Relaxed structures: Pm-3m MgAu(110) on R-3c InF3(0001)

6 cells of MgAu(110) on 4 of InF3(0001), with [1-10] along [1-100]; the film is strained by +4.2% and −4.3% in the plane and −0.5% along its normal. The learned potential PET-MAD placed the film on the substrate, for up to three pairs of terminations. DFT then relaxed up to 6 Å on each side of the interface, with the rest of the substrate held and the rest of the film rigid, and the same atoms of each slab alone.

The interface (30 Au, 96 F, 32 In and 30 Mg atoms), relaxed in r2SCAN+rVV10:
188
Lattice="-7.6241 -4.4017 0 5.0827 -8.8035 0 0 0 43.2" pbc="T T F"
F -2.491 -8.862 6.843
F -5.032 -4.46 6.843
F 2.999 -7.715 6.945
F 2.287 -5.226 6.949
F 0.458 -3.313 6.945
F -0.255 -0.824 6.949
F -1.794 -11.346 7.102
F -0.25 -7.017 7.082
F -4.335 -6.944 7.102
F -2.792 -2.615 7.082
F 0.732 -9.569 7.259
F -1.809 -5.168 7.259
In -3.578 -10.458 7.695
In -6.12 -6.056 7.695
In 0.182 -11.476 7.849
In 2.838 -9.58 7.793
In -2.359 -7.075 7.849
In 0.297 -5.178 7.793
F -3.521 -8.889 9.196
F -6.063 -4.487 9.196
F 1.635 -5.784 9.342
F -0.906 -1.382 9.342
F -0.786 -10.341 9.383
F 4.204 -7.336 9.354
F -3.327 -5.939 9.383
F 1.663 -2.934 9.354
F 1.809 -8.83 9.489
F -1.033 -7.408 9.461
F -0.732 -4.428 9.489
F -3.574 -3.006 9.461
In 0.021 -8.818 10.568
In 5.068 -8.783 10.613
In -2.52 -4.416 10.568
In 2.527 -4.381 10.613
F -1.673 -11.774 11.815
F 0.806 -10.271 11.815
F -1.673 -8.768 11.815
F 3.409 -8.767 11.815
F -4.215 -7.372 11.815
F 0.868 -7.372 11.815
F -1.736 -5.869 11.815
F 3.347 -5.869 11.815
F -4.215 -4.366 11.815
F 0.868 -4.366 11.815
F -1.673 -2.97 11.815
F 0.806 -1.467 11.815
In -2.541 -7.336 13.05
In 2.541 -7.336 13.05
In -5.083 -2.934 13.05
In 0 -2.934 13.05
F -0.868 -10.307 14.285
F -3.347 -8.803 14.285
F 1.736 -8.803 14.285
F -0.868 -7.3 14.285
F 4.215 -7.3 14.285
F -3.409 -5.905 14.285
F 1.673 -5.905 14.285
F -5.888 -4.402 14.285
F -0.806 -4.402 14.285
F -3.409 -2.898 14.285
F 1.673 -2.898 14.285
F -0.868 -1.503 14.285
In -2.541 -10.271 15.52
In -5.083 -5.869 15.52
In 0 -5.869 15.52
In -2.541 -1.467 15.52
F -1.736 -11.738 16.755
F -4.215 -10.235 16.755
F 0.868 -10.235 16.755
F -1.673 -8.839 16.755
F 3.409 -8.839 16.755
F -4.277 -7.336 16.755
F 0.806 -7.336 16.755
F -6.756 -5.833 16.755
F -1.673 -5.833 16.755
F -4.215 -4.438 16.755
F 0.868 -4.438 16.755
F -1.736 -2.934 16.755
In 0 -8.803 17.99
In -2.541 -4.402 17.99
In 2.541 -4.402 17.99
In 0 0 17.99
F -0.805 -10.271 19.225
F -3.409 -8.768 19.225
F 1.673 -8.768 19.225
F -0.868 -7.372 19.225
F 4.215 -7.372 19.225
F -3.347 -5.869 19.225
F 1.736 -5.869 19.225
F -5.951 -4.366 19.225
F -0.868 -4.366 19.225
F -3.409 -2.97 19.225
F 1.673 -2.97 19.225
F -0.806 -1.467 19.225
In -2.513 -7.301 20.442
In -0.031 -2.953 20.442
In -5.068 -2.944 20.438
In 2.549 -7.361 20.48
F -4.26 -7.462 21.549
F -1.694 -11.739 21.603
F -4.313 -4.52 21.598
F 0.744 -1.398 21.572
F 0.863 -10.391 21.749
F -1.656 -8.753 21.653
F 0.914 -7.2 21.738
F 0.692 -4.477 21.675
F -4.185 -10.334 21.762
F 3.213 -8.873 21.775
F -1.602 -2.888 21.796
F -1.726 -5.97 21.875
In -5.196 -6.017 22.697
In -2.42 -10.223 22.82
In 0.027 -5.86 23.076
In -2.607 -1.584 23.079
F 1.405 -3.102 23.739
F -3.104 -11.916 24.003
F -0.783 -10.629 23.991
F -3.277 -3.345 23.96
F -0.624 -7.479 24.126
F -3.791 -6.772 24.112
F 1.813 -8.704 24.179
F 1.944 -5.835 24.249
F -5.578 -4.783 24.304
F -3.199 -9.321 24.604
F -1.323 -1.528 24.746
Mg -4.921 -8.373 24.799
F -0.555 -4.736 24.794
Mg -1.376 -12.126 25.055
Mg 2.883 -7.381 25.094
In -3.164 -5.034 25.451
In 0.013 -8.425 26.117
Mg -1.552 -1.403 26.661
Mg -0.219 -4.456 26.767
Mg -2.716 -9.372 26.877
Au -2.917 -12.071 27.221
Au -0.3 -10.966 27.217
Au -1.847 -6.743 27.295
Au -6.532 -5.916 27.347
Au 2.384 -4.133 27.401
Au -2.948 -3.556 27.608
Au 2.063 -8.211 27.935
Mg -0.377 -8.046 29.423
Mg 3.235 -6.136 29.361
Au 0.586 -5.433 29.407
Mg 1.346 -10.613 29.451
Au -3.204 -7.989 29.476
Au -4.913 -4.6 29.463
Au -1.068 -2.75 29.506
Mg -0.14 -0.158 29.544
Mg -5.907 -7.247 29.618
Mg -2.216 -5.315 29.56
Au -1.61 -10.684 29.665
Au 0.392 -9.584 31.802
Mg -2.362 -9.218 31.802
Au 4.204 -7.384 31.802
Mg 1.451 -7.017 31.802
Au -1.303 -6.65 31.802
Mg -4.056 -6.283 31.802
Au 2.509 -4.449 31.802
Mg -0.244 -4.082 31.802
Au -2.997 -3.715 31.802
Mg -5.75 -3.349 31.802
Au 0.815 -1.515 31.802
Mg -1.938 -1.148 31.802
Au -1.517 -10.684 34.071
Au 2.295 -8.483 34.071
Mg -0.458 -8.117 34.061
Au -3.211 -7.749 34.071
Mg 3.354 -5.916 34.061
Au 0.601 -5.548 34.071
Mg -2.153 -5.183 34.061
Au -4.905 -4.815 34.071
Mg 1.659 -2.982 34.061
Au -1.093 -2.614 34.071
Mg -3.847 -2.248 34.061
Mg -0.035 -0.047 34.061
Au 0.385 -9.587 36.21
Au 4.197 -7.386 36.21
Au -1.309 -6.652 36.21
Au 2.503 -4.451 36.21
Au -3.003 -3.718 36.21
Au 0.809 -1.517 36.21
Mg -2.368 -9.22 36.456
Mg 1.444 -7.019 36.456
Mg -4.062 -6.285 36.456
Mg -0.251 -4.084 36.456
Mg -5.757 -3.351 36.456
Mg -1.945 -1.15 36.456

The strained slab of Pm-3m MgAu(110) alone (30 Au and 30 Mg atoms), relaxed in r2SCAN+rVV10:
60
Lattice="-7.6241 -4.4017 0 5.0827 -8.8035 0 0 0 22.4" pbc="T T F"
Mg -2.271 -9.404 6.489
Mg 1.53 -7.21 6.489
Mg -3.978 -6.477 6.489
Mg -0.151 -4.268 6.489
Mg -5.662 -3.537 6.489
Mg -1.855 -1.339 6.489
Au 0.478 -9.777 6.72
Au 4.287 -7.57 6.718
Au -1.224 -6.829 6.718
Au 2.601 -4.651 6.719
Au -2.907 -3.914 6.718
Au 0.895 -1.696 6.72
Au -1.426 -10.874 8.86
Au 2.381 -8.674 8.86
Mg -0.371 -8.305 8.919
Au -3.124 -7.94 8.86
Mg 3.444 -6.108 8.924
Au 0.69 -5.74 8.86
Mg -2.064 -5.371 8.925
Au -4.819 -5.007 8.86
Mg 1.748 -3.172 8.918
Au -1.004 -2.804 8.86
Mg -3.757 -2.44 8.921
Mg 0.052 -0.234 8.922
Au 0.478 -9.774 11.207
Mg -2.275 -9.408 11.207
Au 4.29 -7.573 11.207
Mg 1.537 -7.207 11.207
Au -1.216 -6.84 11.207
Mg -3.969 -6.473 11.207
Au 2.596 -4.639 11.207
Mg -0.157 -4.272 11.207
Au -2.91 -3.905 11.207
Mg -5.663 -3.538 11.207
Au 0.902 -1.704 11.207
Mg -1.851 -1.338 11.207
Au -1.43 -10.873 13.476
Au 2.382 -8.673 13.476
Mg -0.372 -8.307 13.466
Au -3.124 -7.939 13.476
Mg 3.44 -6.106 13.466
Au 0.688 -5.738 13.476
Mg -2.066 -5.373 13.466
Au -4.819 -5.005 13.476
Mg 1.746 -3.172 13.466
Au -1.007 -2.804 13.476
Mg -3.761 -2.438 13.466
Mg 0.052 -0.237 13.466
Au 0.472 -9.776 15.615
Au 4.284 -7.576 15.615
Au -1.223 -6.842 15.615
Au 2.589 -4.641 15.615
Au -2.917 -3.908 15.615
Au 0.895 -1.707 15.615
Mg -2.282 -9.41 15.861
Mg 1.53 -7.209 15.861
Mg -3.976 -6.475 15.861
Mg -0.164 -4.274 15.861
Mg -5.67 -3.541 15.861
Mg -1.858 -1.34 15.861
